Relaxed structures from a DFT study of the 180° domain wall on (010) in polar orthorhombic (Pca21) ZrO2

They can include metastable forms and reference structures, such as a clean host or a free molecule. Learned potentials proposed many of the starting structures, and made any amorphous part.

The unit cell (ZrO2), relaxed in r2SCAN+rVV10:
{"group": "Pca2_1", "cell": {"a": 5.271, "b": 5.136, "c": 5.057}, "sites": [["O", "4a", 0.1336, 0.5684, 0.6378], ["O", "4a", 0.2299, 0.0353, 0.2451], ["Zr", "4a", 0.0297, 0.7659, 0.9971]]}

The unit cell (ZrO2), relaxed in LDA:
{"group": "Pca2_1", "cell": {"a": 5.213, "b": 5.091, "c": 5.004}, "sites": [["O", "4a", 0.1332, 0.57, 0.6374], ["O", "4a", 0.2326, 0.0366, 0.2444], ["Zr", "4a", 0.0304, 0.7666, 0.9982]]}

The unit cell (ZrO2), relaxed in HSE06:
{"group": "Pca2_1", "cell": {"a": 5.267, "b": 5.133, "c": 5.058}, "sites": [["O", "4a", 0.1368, 0.5643, 0.6423], ["O", "4a", 0.2264, 0.0321, 0.2434], ["Zr", "4a", 0.0297, 0.765, 0.9944]]}

The unit cell (ZrO2), relaxed in r2SCAN:
{"group": "Pca2_1", "cell": {"a": 5.286, "b": 5.148, "c": 5.072}, "sites": [["O", "4a", 0.1354, 0.5659, 0.6405], ["O", "4a", 0.2272, 0.0335, 0.2438], ["Zr", "4a", 0.0295, 0.7653, 0.9957]]}

The unit cell (ZrO2), relaxed in PBEsol:
{"group": "Pca2_1", "cell": {"a": 5.256, "b": 5.126, "c": 5.044}, "sites": [["O", "4a", 0.1341, 0.5681, 0.6388], ["O", "4a", 0.2299, 0.0352, 0.2438], ["Zr", "4a", 0.0302, 0.766, 0.9973]]}
